Relaxed structures from a DFT study of one Co atom on free-standing pristine monolayer 1T-TiS2

They can include metastable forms and reference structures, such as a clean host or a free molecule. Learned potentials proposed many of the starting structures, and made any amorphous part.

A slab (CoS32Ti16), relaxed in r2SCAN+rVV10:
49
Lattice="13.645 0 0 -6.8225 11.8169 0 0 0 17" pbc="T T F"
S 11.117 2.449 6.837
S 0.827 2.451 6.84
S 4.269 2.463 6.771
S 7.676 2.461 6.773
S -0.851 5.418 6.821
S 2.552 5.42 6.805
S 5.972 5.411 6.771
S 9.393 5.421 6.802
S -2.552 8.366 6.82
S 0.852 8.368 6.821
S 4.26 8.398 6.84
S 7.682 8.4 6.839
S -4.286 11.304 6.839
S -0.851 11.312 6.803
S 2.585 11.305 6.837
S 5.972 11.323 6.913
Ti 2.615 1.515 8.141
Ti 9.322 1.509 8.14
Ti 5.966 7.316 8.14
Ti 5.968 1.462 8.222
Ti -2.562 4.443 8.221
Ti 0.851 4.448 8.221
Ti 4.248 4.439 8.227
Ti 7.688 4.441 8.222
Ti -4.257 7.381 8.22
Ti -0.857 7.388 8.238
Ti 2.548 7.381 8.221
Ti -2.551 10.339 8.22
Ti 0.839 10.334 8.22
Ti -0.856 1.501 8.294
Ti -5.954 10.33 8.295
Ti 4.243 10.333 8.295
S 4.269 0.51 9.611
S 7.66 0.51 9.611
S 5.965 3.449 9.605
S 2.572 3.45 9.614
S 9.358 3.452 9.611
S -2.569 6.402 9.642
S 0.851 6.401 9.641
S 4.268 6.388 9.613
S 7.662 6.388 9.61
S -0.858 9.364 9.642
S 0.961 0.562 9.739
S 10.966 0.561 9.737
S -0.859 3.47 9.665
S 5.964 9.226 9.739
S -4.251 9.348 9.664
S 2.535 9.349 9.665
Co 5.964 11.328 10.229

A slab (CoS32Ti16), relaxed in r2SCAN+rVV10:
49
Lattice="13.645 0 0 -6.8225 11.8169 0 0 0 17" pbc="T T F"
S 7.678 8.341 6.649
S -4.237 11.336 6.649
S 5.948 11.337 6.639
S 0.856 2.452 6.678
S 4.289 2.463 6.68
S 7.676 2.461 6.704
S 11.065 2.464 6.674
S -0.857 5.412 6.655
S 2.568 5.41 6.658
S 5.983 5.393 6.68
S 9.374 5.394 6.679
S -2.563 8.372 6.679
S 0.853 8.377 6.655
S 4.274 8.371 6.678
S -0.838 11.342 6.679
S 2.547 11.342 6.673
Ti 7.667 10.34 7.894
Ti 2.599 1.52 8.063
Ti 5.986 1.485 8.129
Ti 9.365 1.486 8.119
Ti 12.749 1.52 8.055
Ti -2.559 4.435 8.089
Ti 4.256 4.432 8.093
Ti 7.675 4.417 8.13
Ti 0.847 4.451 8.054
Ti 5.953 7.326 8.063
Ti 9.393 7.332 8.065
Ti -0.849 7.384 8.057
Ti 2.546 7.385 8.053
Ti 0.847 10.335 8.088
Ti -2.509 10.361 8.066
Ti 4.206 10.361 8.055
S 0.845 0.548 9.502
S 4.248 0.49 9.5
S 7.67 0.486 9.522
S 11.09 0.489 9.49
S -0.856 3.457 9.482
S 2.551 3.458 9.486
S 5.955 3.454 9.523
S 9.385 3.453 9.523
S -2.556 6.401 9.489
S 0.847 6.404 9.475
S 4.25 6.403 9.485
S 7.669 6.414 9.499
S -4.221 9.33 9.505
S 5.92 9.334 9.501
S -0.85 9.353 9.488
S 2.548 9.353 9.482
Co -5.971 10.342 10.361

A slab (CoS32Ti16), relaxed in r2SCAN+rVV10:
49
Lattice="13.645 0 0 -6.8225 11.8169 0 0 0 17" pbc="T T F"
S 0.797 2.454 6.636
S 4.256 2.452 6.642
S 0.813 8.346 6.65
S -4.295 11.276 6.642
S 2.525 11.31 6.65
S 7.655 2.459 6.673
S 11.04 2.458 6.669
S -0.908 5.397 6.669
S 2.529 5.385 6.674
S 5.962 5.396 6.674
S 9.35 5.394 6.698
S -2.601 8.329 6.672
S 4.238 8.345 6.652
S 7.653 8.327 6.674
S -0.891 11.306 6.674
S 5.947 11.306 6.674
Ti 2.522 1.458 7.891
Ti 12.7 1.479 8.05
Ti 2.521 7.384 8.049
Ti 4.212 10.313 8.049
Ti 9.344 1.449 8.082
Ti 5.984 1.48 8.059
Ti 0.77 4.45 8.05
Ti 7.654 4.415 8.122
Ti 11.03 4.424 8.116
Ti 4.267 4.456 8.056
Ti -0.881 7.371 8.082
Ti 5.934 7.366 8.089
Ti 9.35 7.352 8.122
Ti -2.589 10.265 8.059
Ti 0.814 10.322 8.053
Ti 7.62 10.265 8.056
S 0.769 0.45 9.497
S 4.268 0.45 9.498
S 7.643 0.47 9.483
S 11.039 0.47 9.476
S -0.881 3.423 9.486
S 5.922 3.424 9.494
S 9.342 3.421 9.516
S 2.519 3.48 9.497
S -2.591 6.387 9.516
S 0.814 6.392 9.476
S 4.221 6.392 9.479
S 7.626 6.389 9.516
S -4.304 9.347 9.494
S -0.884 9.334 9.483
S 2.52 9.337 9.47
S 5.922 9.336 9.479
Co 2.518 1.46 10.364

A slab (CoS32Ti16, net moment 3 μB), relaxed in r2SCAN+rVV10:
49
Lattice="13.645 0 0 -6.8225 11.8169 0 0 0 17" pbc="T T F"
S 4.253 2.456 7.037
S 7.684 2.453 7.039
S -0.853 5.42 7.047
S 2.549 5.42 7.034
S 5.969 5.434 7.039
S 9.385 5.418 7.034
S -2.561 8.369 7.048
S 0.852 8.374 7.05
S -0.855 11.314 7.035
S 0.863 2.486 7.067
S 11.073 2.491 7.071
S 4.243 8.349 7.073
S 7.691 8.349 7.071
S -4.235 11.322 7.071
S 2.531 11.325 7.073
S 5.967 11.325 7.354
Ti 5.974 1.502 8.425
Ti 4.271 4.416 8.425
Ti 7.659 4.428 8.425
Ti -0.859 7.382 8.408
Ti 2.561 1.479 8.513
Ti 9.369 1.472 8.517
Ti -0.85 1.685 8.455
Ti 0.878 4.478 8.462
Ti 11.051 4.462 8.466
Ti -4.243 7.353 8.462
Ti 2.546 7.355 8.465
Ti 5.968 7.373 8.514
Ti -5.801 10.238 8.466
Ti 4.09 10.247 8.47
Ti 0.802 10.339 8.465
Ti -2.517 10.355 8.468
Co 5.968 11.33 9.722
S 5.967 3.445 9.846
S 4.302 0.49 9.866
S 7.63 0.493 9.867
S -0.856 3.516 9.911
S 2.577 3.487 9.864
S 9.361 3.489 9.866
S -2.545 6.412 9.87
S 0.834 6.406 9.87
S 4.241 6.368 9.865
S 7.694 6.365 9.864
S -4.203 9.316 9.914
S -0.852 9.341 9.872
S 2.492 9.316 9.916
S 0.976 0.567 9.965
S 10.957 0.561 9.966
S 5.973 9.215 9.965

A slab (CoS32Ti16), relaxed in r2SCAN+rVV10:
49
Lattice="13.645 0 0 -6.8225 11.8169 0 0 0 17" pbc="T T F"
Co -5.97 10.34 6.637
S 0.855 2.45 7.506
S 4.273 2.464 7.52
S 7.677 2.461 7.529
S 11.08 2.465 7.517
S -0.859 5.411 7.483
S 2.568 5.411 7.483
S 5.974 5.407 7.52
S 9.381 5.407 7.522
S 7.677 8.32 7.503
S -2.566 8.374 7.511
S 0.854 8.379 7.483
S 4.274 8.374 7.506
S -4.219 11.348 7.503
S -0.845 11.33 7.521
S 2.553 11.329 7.516
S 5.925 11.351 7.501
Ti -0.862 1.532 8.942
Ti 2.569 1.538 8.944
Ti 5.983 1.482 8.949
Ti 9.376 1.48 8.947
Ti 4.266 4.428 8.911
Ti 7.676 4.42 8.949
Ti 11.08 4.425 8.916
Ti 0.847 4.452 8.877
Ti -4.22 7.348 8.948
Ti 5.923 7.347 8.944
Ti -0.84 7.379 8.884
Ti 2.541 7.38 8.877
Ti -2.506 10.324 8.948
Ti 0.854 10.345 8.915
Ti 4.211 10.323 8.941
Ti -5.97 10.339 9.107
S 4.249 0.492 10.324
S 7.67 0.489 10.349
S 11.087 0.492 10.326
S -0.85 3.471 10.326
S 2.542 3.472 10.326
S 5.956 3.455 10.346
S 9.382 3.453 10.349
S -2.542 6.403 10.329
S 0.847 6.404 10.301
S 4.233 6.403 10.326
S 7.668 6.414 10.324
S -0.846 9.34 10.329
S 2.539 9.341 10.326
S 0.845 0.524 10.357
S -4.246 9.345 10.363
S 5.939 9.346 10.358
